Relaxed surfaces of La2Ni2Te (P63/mmc)

Miller indices refer to the conventional cell with roughly a = 4.2 Å, c = 16.5 Å. A slab's termination, or an adsorbate's site, needn't be the most stable one. Unless it was free, the lattice is the bulk crystal's, which may come from another functional.

A (11-20) slab (20 La, 20 Ni and 10 Te atoms), relaxed in r2SCAN+rVV10:
50
Lattice="7.2034 0 0 0 16.4984 0 0 0 23.9578" pbc="T T F"
Te 0 0 7.521
Te 0 8.249 7.521
La 2.276 2.293 7.958
Ni 6.764 4.125 8.027
La 2.276 5.957 7.958
La 4.927 10.542 7.958
Ni 0.439 12.374 8.027
La 4.927 14.206 7.958
Ni 4.399 4.125 8.112
Ni 2.804 12.374 8.112
Te 3.602 0 9.755
La 6.034 2.194 9.812
Ni 1.171 4.125 9.791
La 6.034 6.055 9.812
Te 3.602 8.249 9.755
La 1.17 10.443 9.812
Ni 6.033 12.374 9.791
La 1.17 14.304 9.812
Ni 3.569 4.125 10.233
Ni 3.635 12.374 10.233
Te 0 0 11.979
La 2.423 2.213 11.979
Ni 0.211 4.125 11.979
Ni 5.099 4.125 11.979
La 2.423 6.036 11.979
Te 0 8.249 11.979
La 4.781 10.462 11.979
Ni 2.105 12.374 11.979
Ni 6.992 12.374 11.979
La 4.781 14.285 11.979
Ni 3.569 4.125 13.725
Ni 3.635 12.374 13.725
La 6.034 2.194 14.146
La 6.034 6.055 14.146
La 1.17 10.443 14.146
La 1.17 14.304 14.146
Te 3.602 0 14.203
Ni 1.171 4.125 14.167
Te 3.602 8.249 14.203
Ni 6.033 12.374 14.167
Ni 4.399 4.125 15.845
Ni 2.804 12.374 15.845
Ni 6.764 4.125 15.93
Ni 0.439 12.374 15.93
La 2.276 2.293 16
La 2.276 5.957 16
La 4.927 10.542 16
La 4.927 14.206 16
Te 0 0 16.437
Te 0 8.249 16.437

A (21-31) slab (32 La, 32 Ni and 16 Te atoms), relaxed in r2SCAN+rVV10 with the first 33 atoms held:
80
Lattice="11.0034 0 0 3.9298 16.5544 0 0 0 27.4681" pbc="T T F"
La 11.003 9.918 11.578
La 4.716 1.622 11.804
Te 2.358 7.662 11.847
La 11.003 13.701 11.89
La 4.716 5.405 12.116
Ni 13.361 11.772 12.186
Ni 7.074 3.476 12.412
Te 13.361 15.883 12.525
Ni 4.716 11.735 12.639
Ni 9.431 3.439 12.865
La 7.074 9.806 12.935
La 0.786 1.51 13.161
Te 9.431 7.55 13.204
La 7.074 13.589 13.247
La 11.789 5.293 13.473
Ni 9.431 11.66 13.543
Ni 3.144 3.364 13.769
Te 9.431 15.771 13.882
Ni 11.789 11.623 13.995
Ni 5.502 3.327 14.221
La 3.144 9.694 14.291
La 7.86 1.398 14.518
Te 5.502 7.438 14.561
La 14.147 13.477 14.604
La 7.86 5.181 14.83
Ni 5.502 11.548 14.9
Ni 10.217 3.252 15.126
Te 5.502 15.659 15.239
Ni 7.86 11.511 15.352
Ni 1.572 3.215 15.578
La 10.217 9.582 15.648
La 3.93 1.286 15.874
Te 12.575 7.326 15.917
La 12.008 13.799 8.068
Te 14.132 16.275 8.247
Ni 3.568 12.167 8.508
Te 10.295 7.8 8.923
Ni 5.858 12.011 8.859
La 8.022 10.102 8.98
La 1.341 1.911 9.322
La 7.883 13.771 9.261
Te 10.17 16.054 9.521
La 1.509 5.581 9.62
Ni 10.295 12.096 9.661
Ni 3.618 3.708 9.899
Ni 12.663 12.135 9.928
Te 6.23 7.757 10.231
La 3.97 10.134 10.229
La 8.56 1.632 10.437
Ni 5.929 3.638 10.389
La 3.991 13.897 10.501
La 8.631 5.572 10.759
Ni 10.838 3.587 10.902
Te 6.345 16.032 11.045
Ni 6.341 11.882 11.065
Ni 8.678 11.755 11.311
Ni 2.195 3.528 11.684
Ni 12.643 11.447 16.122
La 10.207 13.426 16.155
La 3.904 5.115 16.322
Ni 6.224 3.162 16.475
Ni 3.989 11.134 16.618
Ni 8.559 3.132 16.662
Te 12.631 15.501 16.862
La 6.331 9.319 17.011
La 10.971 1.236 17.223
La 6.403 13.156 17.188
Ni 8.686 11.286 17.435
La 10.963 4.896 17.538
Te 8.699 7.204 17.545
Ni 10.984 11.147 17.712
Ni 2.199 3.051 17.78
Ni 4.504 3.031 18.023
La 2.472 9.61 18.111
Te 8.486 15.471 18.184
La 6.946 1.097 18.446
La 6.913 4.853 18.771
Ni 9.033 2.962 18.851
Te 4.616 7.234 18.881
Ni 11.342 2.91 19.244

A (21-30) slab (32 La, 32 Ni and 16 Te atoms), relaxed in r2SCAN+rVV10:
80
Lattice="11.0034 0 0 0 16.4984 0 0 0 27.8918" pbc="T T F"
Ni 0.468 12.374 8.269
Ni 2.78 12.374 8.69
Te 7.139 0.111 8.915
Te 7.139 8.138 8.915
La 4.849 10.494 8.861
La 4.849 14.254 8.861
Ni 7.306 12.374 9.409
Ni 9.617 12.374 9.766
La 9.341 2.299 9.852
La 9.341 5.951 9.852
La 0.859 10.548 10.127
La 0.859 14.199 10.127
Te 3.124 0.044 10.277
Ni 0.45 4.125 10.345
Te 3.124 8.205 10.277
Ni 2.771 4.125 10.746
Ni 3.199 12.374 10.911
La 5.517 2.172 10.969
La 5.517 6.077 10.969
Ni 5.558 12.374 10.957
Ni 7.806 4.125 11.307
La 7.873 10.431 11.307
La 7.873 14.316 11.307
Te 10.256 0.025 11.819
Te 10.256 8.224 11.819
Ni 10.179 12.374 12.008
Ni 10.153 4.125 12.232
La 1.649 2.217 12.347
La 1.649 6.032 12.347
Ni 1.515 12.374 12.47
Ni 3.996 4.125 12.739
La 3.914 10.443 12.83
La 3.914 14.305 12.83
Te 6.307 0.014 13.203
Ni 6.326 4.125 13.212
Te 6.307 8.235 13.203
Ni 6.125 12.374 13.255
Ni 8.445 12.374 13.588
La 8.682 2.232 13.756
La 8.682 6.017 13.756
La 10.967 10.482 14.136
La 10.967 14.266 14.136
Ni 0.2 4.125 14.304
Ni 2.52 4.125 14.637
Te 2.339 8.263 14.689
Ni 2.32 12.374 14.68
Te 2.339 16.484 14.689
La 4.731 2.194 15.062
La 4.731 6.055 15.062
Ni 4.65 12.374 15.153
Ni 7.13 4.125 15.422
La 6.996 10.467 15.544
La 6.996 14.281 15.544
Ni 9.496 12.374 15.659
Ni 9.47 4.125 15.884
Te 9.393 8.275 16.073
Te 9.393 16.473 16.073
La 0.772 2.182 16.584
La 0.772 6.067 16.584
Ni 0.839 12.374 16.585
Ni 3.088 4.125 16.934
La 3.129 10.421 16.923
La 3.129 14.327 16.923
Ni 5.446 4.125 16.981
Ni 5.875 12.374 17.146
Ni 8.196 12.374 17.546
Te 5.521 8.293 17.615
Te 5.521 16.454 17.615
La 7.786 2.299 17.765
La 7.786 5.95 17.765
La 10.308 10.548 18.04
La 10.308 14.2 18.04
Ni 10.032 4.125 18.126
Ni 1.339 4.125 18.482
La 3.796 2.245 19.031
La 3.796 6.004 19.031
Te 1.507 8.36 18.976
Te 1.507 16.387 18.976
Ni 5.865 4.125 19.202
Ni 8.177 4.125 19.623

A (11-21) slab (40 La, 40 Ni and 20 Te atoms), relaxed in r2SCAN+rVV10:
100
Lattice="14.4068 0 0 3.6017 16.6289 0 0 0 25.9556" pbc="T T F"
Te 0.12 0.125 7.597
La 2.385 2.217 8.239
La 9.641 2.474 8.276
Ni 6.862 4.016 8.536
Ni 13.99 4.092 8.524
Ni 4.51 4.082 8.628
Ni 11.622 4.105 8.605
Te 14.413 8.23 8.55
Te 7.164 8.315 8.556
La 2.29 5.898 8.701
La 9.415 6.001 8.691
La 12.156 10.449 9.285
La 4.888 10.575 9.318
La 4.75 14.415 9.498
Te 14.246 16.347 9.519
Ni 7.606 12.34 9.612
Ni 14.801 12.268 9.583
Te 7.36 16.347 9.643
Ni 2.753 12.302 9.701
Ni 9.963 12.258 9.715
La 11.941 14.06 9.784
La 13.217 1.915 10.003
La 6.013 2.064 10.214
Ni 1.168 3.856 10.27
Ni 8.386 3.948 10.331
La 13.252 5.774 10.534
La 6.022 5.822 10.551
Ni 3.58 3.839 10.707
Ni 10.788 3.821 10.719
Te 3.596 7.983 10.755
Te 10.8 7.963 10.767
La 8.338 10.136 11.109
La 15.568 10.117 11.111
Ni 5.983 12.026 11.315
Ni 13.188 12.03 11.323
La 15.54 13.923 11.558
La 8.332 13.909 11.665
Ni 3.613 12.016 11.781
Ni 10.801 11.956 11.82
Te 3.587 16.114 11.877
Te 10.78 16.119 11.921
La 2.464 1.665 12.208
La 9.662 1.667 12.158
Ni 12.344 3.57 12.411
Ni 5.12 3.611 12.456
Ni 7.439 3.598 12.488
Ni 14.663 3.553 12.454
La 2.438 5.478 12.689
La 9.632 5.499 12.697
Te 14.407 7.65 12.972
Te 7.203 7.679 12.983
La 11.978 9.829 13.258
La 4.765 9.851 13.267
Ni 14.172 11.731 13.468
Ni 16.49 11.717 13.5
Ni 6.947 11.776 13.501
Ni 9.266 11.758 13.545
La 4.739 13.664 13.747
La 11.949 13.661 13.798
Te 14.432 15.839 14.035
Ni 10.809 3.373 14.136
Te 7.218 15.844 14.079
Ni 3.591 3.312 14.175
La 13.278 1.419 14.29
La 6.07 1.405 14.398
Ni 1.22 3.303 14.641
Ni 8.423 3.299 14.633
La 6.042 5.212 14.845
La 13.272 5.193 14.847
Te 3.607 7.346 15.2
Te 10.81 7.366 15.189
Ni 3.623 11.49 15.248
Ni 10.823 11.508 15.237
La 15.588 9.507 15.404
La 8.359 9.555 15.421
Ni 13.224 11.38 15.625
Ni 6.035 11.473 15.686
La 15.597 13.265 15.741
La 8.393 13.413 15.953
La 9.669 1.269 16.171
Ni 11.647 3.07 16.24
Ni 4.45 3.027 16.254
Ni 14.004 2.989 16.344
Te 3.445 15.611 16.313
Ni 6.81 3.06 16.373
Te 10.966 15.61 16.437
La 2.453 0.914 16.457
La 2.316 4.754 16.638
La 9.455 4.88 16.67
La 12.195 9.328 17.265
La 4.914 9.431 17.254
Ni 2.694 11.246 17.327
Te 14.446 7.014 17.399
Te 7.197 7.099 17.405
Ni 7.62 11.237 17.431
Ni 9.988 11.224 17.351
Ni 14.748 11.312 17.42
La 11.969 12.854 17.679
La 4.818 13.112 17.716
Te 7.083 15.204 18.358

A (10-16) slab (20 La, 20 Ni and 10 Te atoms), relaxed in r2SCAN+rVV10 with the first 19 atoms held:
50
Lattice="4.1589 0 0 0 27.1882 0 0 0 26.2551" pbc="T T F"
Ni 0 7.509 11.098
Ni 2.079 21.103 11.098
La 2.079 24.163 11.15
Ni 2.079 6.554 11.827
La 2.079 9.615 11.878
Te 2.079 12.874 12.191
Te 0 26.468 12.191
La 2.079 16.134 12.504
Ni 2.079 19.194 12.555
La 2.079 1.586 13.233
Ni 2.079 4.646 13.284
Ni 0 18.24 13.284
La 0 21.3 13.335
Ni 0 3.692 14.013
La 0 6.752 14.064
Te 0 10.012 14.377
Te 2.079 23.606 14.377
La 0 13.271 14.69
Ni 0 16.331 14.741
Te 2.079 19.081 7.681
Te 0 5.499 7.791
La 2.079 22.124 8.154
Ni 2.079 25.075 8.634
La 2.079 7.6 8.751
Ni 0 23.914 8.959
La 0 26.996 9.076
Ni 2.079 10.553 9.35
Ni 0 9.529 9.822
La 0 12.56 9.787
Te 2.079 2.158 9.88
Te 0 15.749 9.992
La 0 18.978 10.071
Ni 0 22.078 10.44
La 0 4.504 10.844
La 2.079 18.47 15.443
La 0 25.908 15.357
Ni 0 1.933 15.596
Ni 2.079 15.479 15.586
La 2.079 3.946 16.123
Ni 2.079 0.927 16.212
Te 2.079 7.117 16.696
La 2.079 10.351 16.787
Te 0 20.648 16.834
Ni 2.079 13.434 16.862
Ni 0 12.351 17.225
La 0 15.323 17.533
La 2.079 23.097 17.485
Ni 2.079 26.173 17.598
Ni 0 25.028 17.879
La 0 0.805 18.253

A (21-33) slab (32 La, 32 Ni and 16 Te atoms), relaxed in r2SCAN+rVV10 with the first 32 atoms held:
80
Lattice="11.0034 0 0 0.786 16.9963 0 0 0 25.8811" pbc="T T F"
La 7.86 9.297 10.888
Ni 5.502 11.248 10.903
La 8.646 0.744 11.108
Ni 6.288 2.695 11.124
Te 3.144 15.361 11.454
Ni 10.217 11.03 11.784
La 7.86 12.981 11.8
Ni 11.003 2.477 12.005
La 8.646 4.429 12.02
Te 6.288 6.699 12.115
La 3.93 8.97 12.209
Ni 1.572 10.921 12.225
La 4.716 0.417 12.429
Ni 2.358 2.368 12.445
Te 10.217 15.034 12.775
Ni 6.288 10.703 13.106
La 3.93 12.654 13.121
Ni 7.074 2.15 13.326
La 4.716 4.101 13.342
Te 2.358 6.372 13.436
La 11.003 8.643 13.531
Ni 8.646 10.594 13.546
La 0.786 0.09 13.751
Ni 9.431 2.041 13.766
Te 6.288 14.707 14.097
Ni 2.358 10.376 14.427
La 11.003 12.327 14.443
Ni 3.144 1.823 14.647
La 0.786 3.774 14.663
Te 9.431 6.045 14.758
La 7.074 8.315 14.852
Ni 4.716 10.267 14.868
Te 7.198 7.627 7.874
La 8.866 13.616 7.994
La 9.294 5.066 8.187
Ni 11.446 12.029 8.196
La 4.971 9.958 8.319
Ni 1.003 3.484 8.413
Ni 2.737 11.826 8.525
La 5.596 1.771 8.643
Te 10.987 15.994 8.585
Ni 3.309 3.218 8.739
Te 3.109 7.509 9.199
La 4.659 13.506 9.228
La 5.463 5.329 9.371
Ni 7.151 11.769 9.352
Ni 7.805 3.418 9.466
La 0.802 9.753 9.532
Ni 9.515 11.734 9.598
Te 7.007 15.736 9.741
La 1.451 1.121 9.765
Ni 10.212 3.084 9.893
La 0.821 13.396 10.469
La 1.608 4.835 10.604
Te 10.219 7.045 10.597
Ni 3.177 11.323 10.691
Ni 3.943 2.86 10.87
Ni 5.462 1.674 14.867
La 8.634 16.646 15.113
Ni 9.518 10.064 15.613
Te 2.335 14.387 15.571
Ni 10.159 1.338 15.921
La 7.836 3.312 15.942
Ni 0.85 9.635 16.047
La 7.131 12.057 16.025
Ni 1.532 1.208 16.184
La 3.225 7.79 16.165
Te 5.568 5.587 16.33
La 4.841 16.212 16.53
Ni 5.569 9.663 16.865
Ni 5.977 1.176 17.002
La 3.216 11.557 16.974
Te 9.563 14.062 16.957
La 3.755 3.028 17.144
Ni 7.871 9.497 17.136
Ni 8.271 1.069 17.346
La 10.349 7.895 17.288
La 11.646 16.415 17.545
Te 1.482 5.407 17.6
Te 5.292 13.549 18.266

A (11-24) slab (24 La, 24 Ni and 12 Te atoms), relaxed in r2SCAN+rVV10:
60
Lattice="7.2034 0 0 0 18.4765 0 0 0 26.6328" pbc="T T F"
La 1.095 8.685 8.177
La 6.108 17.923 8.177
Te 7.177 5.726 8.365
Te 0.026 14.965 8.365
Ni 3.318 0.822 8.893
Ni 0.973 0.891 8.929
Ni 3.886 10.06 8.893
Ni 6.23 10.13 8.929
La 6.106 2.897 9.524
La 1.097 12.135 9.524
La 4.787 7.58 9.746
La 2.417 16.818 9.746
Te 3.559 4.608 10.321
Te 3.645 13.846 10.321
Ni 4.852 0.028 10.471
Ni 2.352 9.267 10.471
Ni 7.148 9.143 10.813
Ni 0.056 18.381 10.813
La 2.484 1.716 11.358
La 4.719 10.954 11.358
La 1.134 6.546 11.474
La 6.069 15.784 11.474
Te 7.185 3.627 12.367
Ni 3.467 8.264 12.359
Te 0.018 12.865 12.367
Ni 3.737 17.502 12.359
Ni 5.824 8.231 12.471
Ni 1.379 17.47 12.471
La 6.089 0.682 13.302
La 4.716 5.625 13.331
La 1.115 9.92 13.302
La 2.487 14.863 13.331
Ni 2.222 7.314 14.161
Ni 4.981 16.552 14.161
Te 3.62 2.68 14.266
Ni 7.068 7.282 14.274
Te 3.584 11.919 14.266
Ni 0.135 16.52 14.274
La 4.736 8.999 15.159
La 2.467 18.238 15.159
La 1.118 4.591 15.274
La 6.086 13.829 15.274
Ni 3.546 6.402 15.82
Ni 3.658 15.641 15.82
Ni 5.953 6.278 16.162
Ni 1.25 15.517 16.162
Te 0.043 1.699 16.311
Te 7.16 10.938 16.311
La 1.185 7.965 16.886
La 6.019 17.204 16.886
La 4.699 3.41 17.108
La 2.504 12.648 17.108
Ni 2.628 5.415 17.704
Ni 0.284 5.485 17.74
Ni 4.575 14.654 17.704
Ni 6.919 14.724 17.74
Te 3.628 0.581 18.268
Te 3.576 9.819 18.268
La 4.697 6.861 18.455
La 2.506 16.099 18.455

A (21-30) slab (32 La, 32 Ni and 16 Te atoms), relaxed in r2SCAN+rVV10:
80
Lattice="11.0034 0 0 0 16.4984 0 0 0 26.9843" pbc="T T F"
Ni 3.001 12.374 8.177
La 4.918 10.504 8.405
La 4.918 14.244 8.405
Te 7.194 0.071 8.458
Te 7.194 8.178 8.458
Ni 7.339 4.125 8.948
Ni 7.397 12.374 8.964
La 9.384 2.309 9.316
La 9.384 5.94 9.316
Ni 9.68 12.374 9.476
La 0.866 10.598 9.678
La 0.866 14.149 9.678
Te 3.119 0 9.787
Te 3.119 8.249 9.787
Ni 0.638 4.125 9.876
Ni 2.954 4.125 10.269
La 5.516 2.169 10.442
La 5.516 6.08 10.442
Ni 3.254 12.374 10.419
Ni 5.614 12.374 10.499
La 7.885 10.432 10.895
La 7.885 14.316 10.895
Ni 7.856 4.125 11.18
Te 10.297 0.001 11.323
Te 10.297 8.249 11.323
Ni 10.235 4.125 11.688
Ni 10.15 12.374 11.698
La 1.683 2.203 11.855
La 1.683 6.046 11.855
Ni 1.502 12.374 11.942
Ni 3.991 4.125 12.335
La 3.91 10.441 12.376
La 3.91 14.306 12.376
Te 6.305 0.022 12.737
Te 6.305 8.227 12.737
Ni 6.124 12.374 12.792
Ni 6.277 4.125 12.874
Ni 8.412 12.374 13.212
La 8.701 2.222 13.271
La 8.701 6.027 13.271
La 10.948 10.471 13.713
La 10.948 14.276 13.713
Ni 0.233 4.125 13.772
Ni 2.369 12.374 14.11
Ni 2.521 4.125 14.193
Te 2.34 8.271 14.247
Te 2.34 16.477 14.247
La 4.736 2.192 14.608
La 4.736 6.057 14.608
Ni 4.654 12.374 14.649
Ni 7.143 4.125 15.042
La 6.962 10.452 15.13
La 6.962 14.295 15.13
Ni 9.498 4.125 15.287
Ni 9.414 12.374 15.296
Te 9.352 -0.001 15.661
Te 9.352 8.25 15.661
Ni 0.789 12.374 15.805
La 0.761 2.183 16.089
La 0.761 6.067 16.089
Ni 3.031 4.125 16.486
La 3.13 10.418 16.542
La 3.13 14.329 16.542
Ni 5.391 4.125 16.565
Ni 5.691 12.374 16.716
Ni 8.007 12.374 17.108
Te 5.526 0 17.197
Te 5.526 8.249 17.197
La 7.78 2.349 17.306
La 7.78 5.9 17.306
Ni 9.969 4.125 17.509
La 10.265 10.558 17.669
La 10.265 14.189 17.669
Ni 1.249 4.125 18.02
Ni 1.306 12.374 18.036
Te 1.452 8.32 18.526
Te 1.452 16.427 18.526
La 3.727 2.254 18.58
La 3.727 5.995 18.58
Ni 5.645 4.125 18.807
